Relaxed structures from a DFT study of SiF2 adsorbed on Si-terminated PtSi(011) (axes b < a < c)

They can include metastable forms and reference structures, such as a clean host or a free molecule. Learned potentials proposed many of the starting structures, and made any amorphous part.

A slab (F2Pt48Si49), relaxed in rev-vdW-DF2 with the first 48 atoms held:
99
Lattice="13.2958 0 0 -5.9615 11.8844 0 0 0 25" pbc="T T F"
Si 6.135 1.099 6
Si 12.101 1.52 6
Si 1.321 4.07 6
Si 7.286 4.491 6
Si -3.494 7.041 6
Si 2.472 7.462 6
Si 4.988 10.012 6
Si -2.342 10.433 6
Pt 3.877 0.831 6.859
Pt 8.06 2.352 6.859
Pt -0.938 3.802 6.859
Pt 3.245 5.323 6.859
Pt 7.544 6.773 6.859
Pt -1.569 8.294 6.859
Pt 2.729 9.744 6.859
Pt 6.912 11.265 6.859
Pt 10.164 0.376 7.21
Pt 1.167 1.826 7.21
Pt 5.35 3.347 7.21
Pt 9.648 4.797 7.21
Pt 0.535 6.318 7.21
Pt 4.834 7.768 7.21
Pt -4.279 9.289 7.21
Pt 0.019 10.739 7.21
Si 7.906 0.108 8.069
Si 10.422 2.658 8.069
Si 3.091 3.079 8.069
Si 5.607 5.629 8.069
Si -1.723 6.051 8.069
Si 0.793 8.601 8.069
Si 6.758 9.022 8.069
Si -4.021 11.572 8.069
Si 4.608 0.151 9.099
Si 7.124 2.701 9.099
Si -0.206 3.122 9.099
Si 2.31 5.672 9.099
Si 8.275 6.093 9.099
Si -2.505 8.643 9.099
Si 3.461 9.065 9.099
Si 5.977 11.615 9.099
Pt 0.567 0.984 9.958
Pt 4.866 2.433 9.958
Pt 9.049 3.955 9.958
Pt 0.051 5.405 9.958
Pt 4.234 6.926 9.958
Pt 8.533 8.376 9.958
Pt -0.58 9.897 9.958
Pt 3.719 11.347 9.958
Pt -2.686 6.445 10.233
Pt 6.956 0.475 10.269
Pt 11.166 1.955 10.265
Pt 2.143 3.441 10.255
Pt 6.359 4.933 10.259
Pt 1.542 7.901 10.293
Pt 5.806 9.389 10.267
Pt -3.269 10.879 10.265
Si -1.952 4.279 11.024
Si 2.857 1.296 11.109
Si 4.127 4.611 11.123
Si 6.503 7.242 11.11
Si -0.685 7.58 11.135
Si 1.696 10.214 11.129
Si 7.797 10.549 11.123
Si 8.937 1.633 11.161
Si -0.44 1.174 12.26
Si 5.561 1.654 12.299
Si 8.028 4.19 12.307
Si 0.713 4.608 12.292
Si 3.187 7.166 12.306
Si 9.194 7.604 12.267
Si -1.559 10.138 12.297
Si 4.359 10.563 12.302
Pt 10.024 5.408 12.887
Pt 1.549 2.406 13.008
Pt -1.226 3.342 13.045
Pt 5.187 8.374 13.035
Pt -3.896 9.891 13.045
Pt 10.506 0.961 13.104
Pt 5.716 3.955 13.064
Pt 0.412 11.369 13.055
Pt 3.589 0.419 13.191
Pt 3.013 4.87 13.203
Pt 7.228 6.378 13.184
Pt 0.863 6.86 13.167
Pt -1.78 7.854 13.214
Pt 2.398 9.322 13.215
Pt 6.681 10.805 13.206
Pt 7.87 1.951 13.294
Si 1.303 0.162 14.148
Si 3.799 2.707 14.151
Si 9.89 3.235 14.18
Si -1.151 5.608 14.164
Si 4.949 6.126 14.159
Si 7.474 8.655 14.153
Si 0.129 9.096 14.186
Si 2.665 11.62 14.177
Si 10.944 4.49 15.93
F 10.028 5.461 16.827
F -1.511 3.632 16.998

A slab (F2Pt48Si49), relaxed in rev-vdW-DF2 with the first 48 atoms held:
99
Lattice="13.2958 0 0 -5.9615 11.8844 0 0 0 25" pbc="T T F"
Si 6.135 1.099 6
Si 12.101 1.52 6
Si 1.321 4.07 6
Si 7.286 4.491 6
Si -3.494 7.041 6
Si 2.472 7.462 6
Si 4.988 10.012 6
Si -2.342 10.433 6
Pt 3.877 0.831 6.859
Pt 8.06 2.352 6.859
Pt -0.938 3.802 6.859
Pt 3.245 5.323 6.859
Pt 7.544 6.773 6.859
Pt -1.569 8.294 6.859
Pt 2.729 9.744 6.859
Pt 6.912 11.265 6.859
Pt 10.164 0.376 7.21
Pt 1.167 1.826 7.21
Pt 5.35 3.347 7.21
Pt 9.648 4.797 7.21
Pt 0.535 6.318 7.21
Pt 4.834 7.768 7.21
Pt -4.279 9.289 7.21
Pt 0.019 10.739 7.21
Si 7.906 0.108 8.069
Si 10.422 2.658 8.069
Si 3.091 3.079 8.069
Si 5.607 5.629 8.069
Si -1.723 6.051 8.069
Si 0.793 8.601 8.069
Si 6.758 9.022 8.069
Si -4.021 11.572 8.069
Si 4.608 0.151 9.099
Si 7.124 2.701 9.099
Si -0.206 3.122 9.099
Si 2.31 5.672 9.099
Si 8.275 6.093 9.099
Si -2.505 8.643 9.099
Si 3.461 9.065 9.099
Si 5.977 11.615 9.099
Pt 0.567 0.984 9.958
Pt 4.866 2.433 9.958
Pt 9.049 3.955 9.958
Pt 0.051 5.405 9.958
Pt 4.234 6.926 9.958
Pt 8.533 8.376 9.958
Pt -0.58 9.897 9.958
Pt 3.719 11.347 9.958
Pt -3.269 10.895 10.231
Pt 6.96 0.468 10.276
Pt 11.177 1.964 10.255
Pt 2.14 3.447 10.264
Pt 6.361 4.946 10.261
Pt -2.658 6.419 10.287
Pt 1.538 7.915 10.261
Pt 5.802 9.394 10.288
Si 2.857 1.302 11.117
Si 8.96 1.624 11.131
Si -1.945 4.262 11.124
Si 4.132 4.609 11.122
Si 6.489 7.247 11.122
Si 1.718 10.206 11.123
Si 7.782 10.58 11.12
Si -0.696 7.596 11.218
Si 9.236 7.547 12.202
Si -0.407 1.205 12.313
Si 5.572 1.626 12.294
Si 8.065 4.159 12.28
Si 0.738 4.617 12.289
Si 3.269 7.164 12.306
Si -1.525 10.107 12.279
Si 4.451 10.526 12.307
Pt -3.841 9.908 12.898
Pt 10.58 0.956 13.04
Pt 1.574 2.422 13.044
Pt 5.747 3.942 13.024
Pt 10.036 5.365 13.014
Pt 0.901 6.941 13.035
Pt 5.255 8.331 13.132
Pt 0.433 11.31 13.069
Pt 3.623 0.43 13.187
Pt 7.867 1.869 13.216
Pt -1.205 3.396 13.21
Pt 3.039 4.868 13.204
Pt 7.274 6.347 13.165
Pt 2.483 9.336 13.203
Pt 6.765 10.781 13.271
Pt -1.871 7.842 13.527
Si 1.355 0.158 14.131
Si 3.849 2.717 14.177
Si 9.805 3.132 14.152
Si -0.94 5.665 14.236
Si 4.995 6.079 14.166
Si 7.626 8.616 14.158
Si 0.188 9.085 14.168
Si 2.727 11.62 14.205
Si -3.536 8.201 15.281
F -3.183 9.444 16.245
F 9.647 6.959 16.305

A slab (F2Pt48Si49), relaxed in rev-vdW-DF2 with the first 48 atoms held:
99
Lattice="13.2958 0 0 -5.9615 11.8844 0 0 0 25" pbc="T T F"
Si 6.135 1.099 6
Si 12.101 1.52 6
Si 1.321 4.07 6
Si 7.286 4.491 6
Si -3.494 7.041 6
Si 2.472 7.462 6
Si 4.988 10.012 6
Si -2.342 10.433 6
Pt 3.877 0.831 6.859
Pt 8.06 2.352 6.859
Pt -0.938 3.802 6.859
Pt 3.245 5.323 6.859
Pt 7.544 6.773 6.859
Pt -1.569 8.294 6.859
Pt 2.729 9.744 6.859
Pt 6.912 11.265 6.859
Pt 10.164 0.376 7.21
Pt 1.167 1.826 7.21
Pt 5.35 3.347 7.21
Pt 9.648 4.797 7.21
Pt 0.535 6.318 7.21
Pt 4.834 7.768 7.21
Pt -4.279 9.289 7.21
Pt 0.019 10.739 7.21
Si 7.906 0.108 8.069
Si 10.422 2.658 8.069
Si 3.091 3.079 8.069
Si 5.607 5.629 8.069
Si -1.723 6.051 8.069
Si 0.793 8.601 8.069
Si 6.758 9.022 8.069
Si -4.021 11.572 8.069
Si 4.608 0.151 9.099
Si 7.124 2.701 9.099
Si -0.206 3.122 9.099
Si 2.31 5.672 9.099
Si 8.275 6.093 9.099
Si -2.505 8.643 9.099
Si 3.461 9.065 9.099
Si 5.977 11.615 9.099
Pt 0.567 0.984 9.958
Pt 4.866 2.433 9.958
Pt 9.049 3.955 9.958
Pt 0.051 5.405 9.958
Pt 4.234 6.926 9.958
Pt 8.533 8.376 9.958
Pt -0.58 9.897 9.958
Pt 3.719 11.347 9.958
Pt 6.95 0.474 10.272
Pt 11.174 1.97 10.278
Pt 2.14 3.443 10.266
Pt 6.363 4.942 10.265
Pt -2.677 6.411 10.252
Pt 1.547 7.918 10.275
Pt 5.805 9.387 10.253
Pt -3.265 10.883 10.262
Si 2.842 1.3 11.118
Si 8.936 1.648 11.122
Si -1.974 4.273 11.131
Si 4.133 4.607 11.118
Si 6.517 7.246 11.116
Si -0.697 7.587 11.119
Si 7.794 10.555 11.115
Si 1.707 10.22 11.156
Si -0.45 1.224 12.287
Si 5.549 1.639 12.272
Si 8.062 4.227 12.277
Si 0.708 4.588 12.288
Si 3.228 7.134 12.28
Si 9.208 7.602 12.293
Si -1.563 10.155 12.284
Si 4.351 10.552 12.287
Pt 1.548 2.412 13.043
Pt 5.729 3.95 13.04
Pt 10.04 5.424 13.045
Pt 0.887 6.887 13.014
Pt 5.219 8.355 13.001
Pt -3.905 9.914 13.04
Pt 10.503 0.967 13.062
Pt 0.445 11.352 13.088
Pt 3.6 0.432 13.19
Pt 7.834 1.98 13.216
Pt -1.253 3.379 13.207
Pt 3.017 4.849 13.193
Pt 7.249 6.375 13.202
Pt -1.788 7.866 13.209
Pt 6.675 10.82 13.188
Pt 2.448 9.254 13.302
Si 4.963 6.093 14.148
Si 7.484 8.672 14.144
Si 1.298 0.171 14.152
Si 3.828 2.716 14.169
Si 9.78 3.184 14.189
Si -0.998 5.688 14.163
Si 0.12 9.114 14.15
Si 2.636 11.807 14.243
Si 3.031 9.893 15.528
F 4.492 9.664 16.146
F 2.043 9.621 16.763

A slab (F2Pt48Si49), relaxed in rev-vdW-DF2 with the first 48 atoms held:
99
Lattice="13.2958 0 0 -5.9615 11.8844 0 0 0 25" pbc="T T F"
Si 6.135 1.099 6
Si 12.101 1.52 6
Si 1.321 4.07 6
Si 7.286 4.491 6
Si -3.494 7.041 6
Si 2.472 7.462 6
Si 4.988 10.012 6
Si -2.342 10.433 6
Pt 3.877 0.831 6.859
Pt 8.06 2.352 6.859
Pt -0.938 3.802 6.859
Pt 3.245 5.323 6.859
Pt 7.544 6.773 6.859
Pt -1.569 8.294 6.859
Pt 2.729 9.744 6.859
Pt 6.912 11.265 6.859
Pt 10.164 0.376 7.21
Pt 1.167 1.826 7.21
Pt 5.35 3.347 7.21
Pt 9.648 4.797 7.21
Pt 0.535 6.318 7.21
Pt 4.834 7.768 7.21
Pt -4.279 9.289 7.21
Pt 0.019 10.739 7.21
Si 7.906 0.108 8.069
Si 10.422 2.658 8.069
Si 3.091 3.079 8.069
Si 5.607 5.629 8.069
Si -1.723 6.051 8.069
Si 0.793 8.601 8.069
Si 6.758 9.022 8.069
Si -4.021 11.572 8.069
Si 4.608 0.151 9.099
Si 7.124 2.701 9.099
Si -0.206 3.122 9.099
Si 2.31 5.672 9.099
Si 8.275 6.093 9.099
Si -2.505 8.643 9.099
Si 3.461 9.065 9.099
Si 5.977 11.615 9.099
Pt 0.567 0.984 9.958
Pt 4.866 2.433 9.958
Pt 9.049 3.955 9.958
Pt 0.051 5.405 9.958
Pt 4.234 6.926 9.958
Pt 8.533 8.376 9.958
Pt -0.58 9.897 9.958
Pt 3.719 11.347 9.958
Pt 6.943 0.502 10.235
Pt 11.171 1.959 10.293
Pt 2.138 3.447 10.267
Pt 6.36 4.937 10.265
Pt -2.673 6.417 10.269
Pt 1.537 7.897 10.264
Pt 5.811 9.383 10.255
Pt -3.271 10.876 10.259
Si 1.716 10.222 11.023
Si 2.836 1.3 11.109
Si 8.944 1.638 11.135
Si -1.971 4.271 11.128
Si 4.13 4.607 11.123
Si 6.524 7.239 11.109
Si 7.794 10.553 11.122
Si -0.692 7.576 11.161
Si -0.481 1.223 12.306
Si 5.528 1.661 12.266
Si 8.071 4.195 12.297
Si 0.693 4.619 12.301
Si 3.228 7.114 12.261
Si 9.229 7.596 12.299
Si -1.601 10.132 12.307
Si 4.38 10.55 12.293
Pt 0.395 11.349 12.889
Pt 1.52 2.431 13.036
Pt 5.734 3.948 13.046
Pt 5.216 8.348 13.009
Pt 2.441 9.283 13.043
Pt 10.041 5.427 13.056
Pt 0.878 6.902 13.103
Pt -3.913 9.897 13.065
Pt 3.561 0.435 13.183
Pt 10.493 0.917 13.169
Pt 7.85 1.911 13.215
Pt -1.268 3.38 13.215
Pt 3.015 4.86 13.206
Pt 7.256 6.361 13.19
Pt 6.68 10.812 13.204
Pt -1.758 7.893 13.296
Si 4.971 6.103 14.146
Si 1.282 0.183 14.158
Si 3.808 2.712 14.154
Si 9.758 3.154 14.187
Si -1.002 5.678 14.176
Si 7.466 8.649 14.151
Si 0.262 9.176 14.181
Si 2.516 11.55 14.165
Si 1.33 10.418 15.931
F 0.425 11.38 16.848
F 2.181 9.548 16.98
